Relaxed surfaces of NiPt2Al3 (P-3m1)

Miller indices refer to the conventional cell with roughly a = 4.3 Å, c = 5.2 Å. A slab's termination, or an adsorbate's site, needn't be the most stable one. Unless it was free, the lattice is the bulk crystal's, which may come from another functional.

A (11-20) slab (12 Al, 4 Ni and 8 Pt atoms), relaxed in RPBE:
24
Lattice="5.3257 0 0 0 7.4576 0 0 0 20.6785" pbc="T T F"
Al 2.663 0 7.03
Al 0.893 2.478 7.096
Al 4.433 4.98 7.096
Pt 3.624 2.44 7.183
Pt 1.702 5.018 7.183
Ni 0 0 7.29
Al 4.464 1.256 9.241
Al 2.663 3.729 9.174
Al 0.862 6.201 9.241
Ni 0 3.729 9.306
Pt 1.71 1.212 9.354
Pt 3.616 6.245 9.354
Pt 3.616 2.516 11.324
Pt 1.71 4.941 11.324
Ni 0 0 11.373
Al 0.862 2.473 11.437
Al 4.464 4.985 11.437
Al 2.663 0 11.505
Ni 0 3.729 13.389
Pt 1.702 1.289 13.496
Pt 3.624 6.169 13.496
Al 4.433 1.251 13.583
Al 2.663 3.729 13.649
Al 0.893 6.207 13.583

A (11-20) slab with H added as an adsorbate (12 Al, 1 H, 4 Ni and 8 Pt atoms), relaxed in RPBE with the first 12 atoms held:
25
Lattice="5.3257 0 0 0 7.4576 0 0 0 20.6785" pbc="T T F"
Al 2.663 0 5.78
Al 0.893 2.478 5.846
Al 4.433 4.98 5.846
Pt 3.624 2.44 5.933
Pt 1.702 5.018 5.933
Ni 0 0 6.04
Al 2.663 3.729 7.924
Al 4.464 1.256 7.991
Al 0.862 6.201 7.991
Pt 1.71 1.212 8.104
Ni 0 3.729 8.056
Pt 3.616 6.245 8.104
Pt 3.672 2.535 10.116
Pt 1.727 4.945 10.076
Ni 5.312 7.455 10.12
Al 2.659 0.021 10.234
Al 0.896 2.479 10.204
Al 4.495 4.989 10.188
Ni 5.321 3.721 12.249
Pt 3.603 6.194 12.201
Al 4.436 1.231 12.347
Pt 1.711 1.263 12.263
Al 0.885 6.186 12.326
Al 2.632 3.738 12.389
H 0.908 4.421 13.351

A (11-20) slab with H added as an adsorbate (12 Al, 1 H, 4 Ni and 8 Pt atoms), relaxed in RPBE with the first 12 atoms held:
25
Lattice="5.3257 0 0 0 7.4576 0 0 0 20.6785" pbc="T T F"
Al 2.663 0 5.78
Al 0.893 2.478 5.846
Al 4.433 4.98 5.846
Pt 3.624 2.44 5.933
Pt 1.702 5.018 5.933
Ni 0 0 6.04
Al 2.663 3.729 7.924
Al 4.464 1.256 7.991
Al 0.862 6.201 7.991
Pt 1.71 1.212 8.104
Ni 0 3.729 8.056
Pt 3.616 6.245 8.104
Ni 0.017 0.047 10.144
Pt 3.635 2.553 10.108
Pt 1.74 4.939 10.096
Al 0.873 2.491 10.154
Al 4.515 5.017 10.188
Al 2.668 0.016 10.266
Ni 0.086 3.696 12.211
Al 4.387 1.239 12.294
Pt 1.647 1.338 12.286
Al 0.944 6.249 12.324
Pt 3.688 6.187 12.254
Al 2.799 3.795 12.367
H 1.265 2.934 13.225
